Relaxed structures: MgRh6SiAs3

One point defect at a time was put into MgRh6SiAs3: As vacancy; Mg-on-As antisite; Si-on-As antisite. The perfect cell has 33 atoms. Its lattice was held, and the atoms relaxed.

A neutral As vacancy in MgRh6SiAs3 (P-6m2), 33-atom cell, relaxed in r2SCAN:
32
Lattice="7.218 0 3.6149 -3.609 6.2509 3.6149 -3.609 -6.2509 3.6149" pbc="T T T"
Rh -1.374 -3.355 3.587
Si -3.571 -2.108 3.63
Mg 0.09 -0.052 3.615
Rh -3.613 0.387 3.621
Rh 3.682 0.409 3.628
Rh -2.142 2.936 3.609
Rh 2.219 2.868 3.643
As -1.416 -5.1 5.41
Rh -3.526 -3.816 5.431
Rh 3.66 -3.714 5.437
As 0.1 -2.475 5.434
Rh -4.993 -1.285 5.422
Rh -2.067 -1.29 5.414
Rh 2.216 -1.302 5.382
Rh 5.131 -1.226 5.446
As -5.231 1.127 5.425
As 2.042 1.118 5.442
As -2.053 1.161 5.381
Rh 0.019 2.42 5.399
As -3.557 3.923 5.402
As 3.627 3.967 5.42
Rh 1.437 4.938 5.408
As 5.186 1.198 5.464
Rh -1.373 4.983 5.463
Mg 2.921 -5.86 6.901
Rh 1.491 -3.36 7.248
Si -3.569 -2.104 7.214
Rh -3.562 0.389 7.211
Rh -2.122 2.857 7.217
Rh 2.189 2.904 7.23
Si 0.046 4.14 7.23
Mg -0.682 0.4 7.558

A neutral As vacancy in MgRh6SiAs3 (P-6m2), 33-atom cell, relaxed in PBEsol:
32
Lattice="7.1825 0 3.6035 -3.5913 6.2203 3.6035 -3.5913 -6.2203 3.6035" pbc="T T T"
Rh -1.373 -3.334 3.577
Si -3.558 -2.099 3.619
Mg 0.079 -0.045 3.603
Rh -3.593 0.388 3.611
Rh 3.658 0.409 3.609
Rh -2.133 2.918 3.596
Rh 2.201 2.856 3.63
As -1.407 -5.064 5.389
Rh -3.517 -3.799 5.412
Rh 3.634 -3.699 5.417
As 0.09 -2.47 5.421
Rh -4.982 -1.271 5.405
Rh -2.06 -1.275 5.398
Rh 2.195 -1.288 5.375
Rh 5.099 -1.22 5.425
As -5.188 1.134 5.412
As 2.043 1.123 5.424
As -2.059 1.17 5.371
As 5.14 1.198 5.44
Rh 0.015 2.414 5.386
As -3.542 3.89 5.386
As 3.607 3.926 5.399
Rh 1.429 4.922 5.393
Rh -1.378 4.964 5.436
Mg 2.976 -5.87 6.911
Rh 1.479 -3.351 7.22
Si -3.553 -2.089 7.191
Rh -3.541 0.394 7.194
Rh -2.116 2.848 7.202
Rh 2.177 2.89 7.207
Si 0.038 4.125 7.207
Mg -0.611 0.358 7.503

A neutral Mg-on-As antisite in MgRh6SiAs3 (P-6m2), 33-atom cell, relaxed in r2SCAN:
33
Lattice="7.218 0 3.6149 -3.609 6.2509 3.6149 -3.609 -6.2509 3.6149" pbc="T T T"
Rh -1.415 -3.321 3.608
Si -3.6 -2.096 3.63
Si 3.602 -2.08 3.615
Mg 0.048 -0.028 3.615
Rh -3.598 0.408 3.623
Rh -2.153 2.912 3.607
Rh 2.169 2.886 3.622
Rh 3.561 0.386 3.695
As -1.498 -5.082 5.408
Mg 1.458 -5.009 5.422
Rh -3.573 -3.78 5.418
Rh 3.648 -3.706 5.433
As 0.043 -2.413 5.436
Rh -2.122 -1.266 5.427
Rh -5.071 -1.24 5.422
Rh 5.086 -1.227 5.427
As -5.216 1.18 5.399
As -2.022 1.162 5.426
As 5.201 1.17 5.419
Rh -0.003 2.46 5.418
As -3.596 3.939 5.385
As 3.588 3.928 5.445
Rh 1.424 4.945 5.411
Rh -1.43 5.034 5.377
Rh 2.143 -1.279 5.468
As 2.008 1.145 5.46
Rh -3.627 0.416 7.139
Mg 3.574 -6.172 7.199
Si -3.594 -2.085 7.215
Rh 2.168 2.916 7.23
Rh -2.162 2.974 7.15
Rh 1.435 -3.318 7.321
Mg -0.086 -0.009 7.26

A neutral Mg-on-As antisite in MgRh6SiAs3 (P-6m2), 33-atom cell, relaxed in PBEsol:
33
Lattice="7.1825 0 3.6035 -3.5913 6.2203 3.6035 -3.5913 -6.2203 3.6035" pbc="T T T"
Rh -1.409 -3.302 3.595
Si -3.584 -2.081 3.62
Si 3.58 -2.067 3.603
Mg 0.044 -0.025 3.603
Rh -3.58 0.409 3.612
Rh -2.144 2.896 3.594
Rh 2.155 2.872 3.612
Rh 3.539 0.387 3.676
As -1.481 -5.046 5.392
Mg 1.478 -5 5.405
Rh -3.559 -3.763 5.399
Rh 3.634 -3.681 5.415
As 0.038 -2.415 5.419
Rh -2.112 -1.256 5.412
Rh -5.054 -1.229 5.405
Rh 5.061 -1.218 5.407
As -5.177 1.183 5.383
As -2.028 1.166 5.412
As 2.013 1.151 5.442
As 5.159 1.173 5.398
Rh -0.006 2.446 5.404
As -3.581 3.901 5.369
As 3.569 3.892 5.427
Rh 1.413 4.913 5.395
Rh -1.431 5.01 5.359
Rh 2.128 -1.265 5.451
Rh -3.615 0.416 7.123
Rh -2.157 2.962 7.134
Mg 3.576 -6.153 7.193
Si -3.581 -2.076 7.191
Mg -0.065 -0.021 7.221
Rh 2.158 2.901 7.207
Rh 1.423 -3.297 7.291

A neutral Si-on-As antisite in MgRh6SiAs3 (P-6m2), 33-atom cell, relaxed in r2SCAN:
33
Lattice="7.218 0 3.6149 -3.609 6.2509 3.6149 -3.609 -6.2509 3.6149" pbc="T T T"
Rh -1.441 -3.349 3.596
Si -3.606 -2.104 3.611
Mg 0.019 -0.011 3.615
Rh 3.647 0.428 3.601
Rh -2.164 2.922 3.616
Rh 2.179 2.923 3.634
As -1.562 -5.09 5.42
Si 1.514 -5.041 5.422
Rh -3.597 -3.774 5.433
Rh 3.578 -3.811 5.418
As 0.018 -2.354 5.425
Rh -5.041 -1.257 5.422
Rh 2.174 -1.269 5.415
Rh -2.139 -1.249 5.412
Rh 5.068 -1.238 5.429
As -5.208 1.156 5.418
As -2.027 1.167 5.409
As 2.011 1.153 5.428
As 5.194 1.173 5.436
Rh -0.003 2.481 5.416
As -3.602 3.933 5.417
As 3.613 3.932 5.427
Rh -1.423 5.002 5.43
Rh 1.48 5.058 5.427
Mg 3.507 -6.182 7.176
Rh 1.458 -3.379 7.217
Si -3.59 -2.076 7.233
Rh -3.563 0.426 7.242
Rh 3.605 0.413 7.229
Rh -2.156 2.879 7.243
Rh 2.157 2.922 7.23
Si 0.011 4.161 7.23
Mg -0.11 0.054 7.284

A neutral Si-on-As antisite in MgRh6SiAs3 (P-6m2), 33-atom cell, relaxed in PBEsol:
33
Lattice="7.1825 0 3.6035 -3.5913 6.2203 3.6035 -3.5913 -6.2203 3.6035" pbc="T T T"
Rh -1.434 -3.33 3.588
Mg 0.018 -0.01 3.603
Rh 3.623 0.425 3.593
Rh -2.154 2.906 3.603
Rh 2.167 2.907 3.619
As -1.541 -5.055 5.403
Si 1.501 -5.013 5.405
Rh -3.58 -3.756 5.415
Rh 3.563 -3.789 5.401
As 0.016 -2.358 5.408
Rh 2.158 -1.258 5.401
Rh -5.022 -1.247 5.405
Rh -2.129 -1.241 5.395
Rh 5.043 -1.233 5.411
As -5.166 1.16 5.402
As -2.029 1.169 5.393
As 2.017 1.156 5.409
As 5.155 1.172 5.418
Rh -0.001 2.469 5.4
As -3.584 3.896 5.401
As 3.595 3.894 5.408
Rh -1.422 4.981 5.41
Rh 1.472 5.029 5.409
Mg 3.501 -6.159 7.16
Rh 1.448 -3.358 7.198
Si -3.573 -2.065 7.21
Si 3.593 -2.093 7.204
Rh -3.551 0.425 7.216
Rh 3.588 0.412 7.207
Rh -2.148 2.87 7.217
Rh 2.149 2.906 7.207
Si 0.009 4.142 7.207
Mg -0.098 0.048 7.254
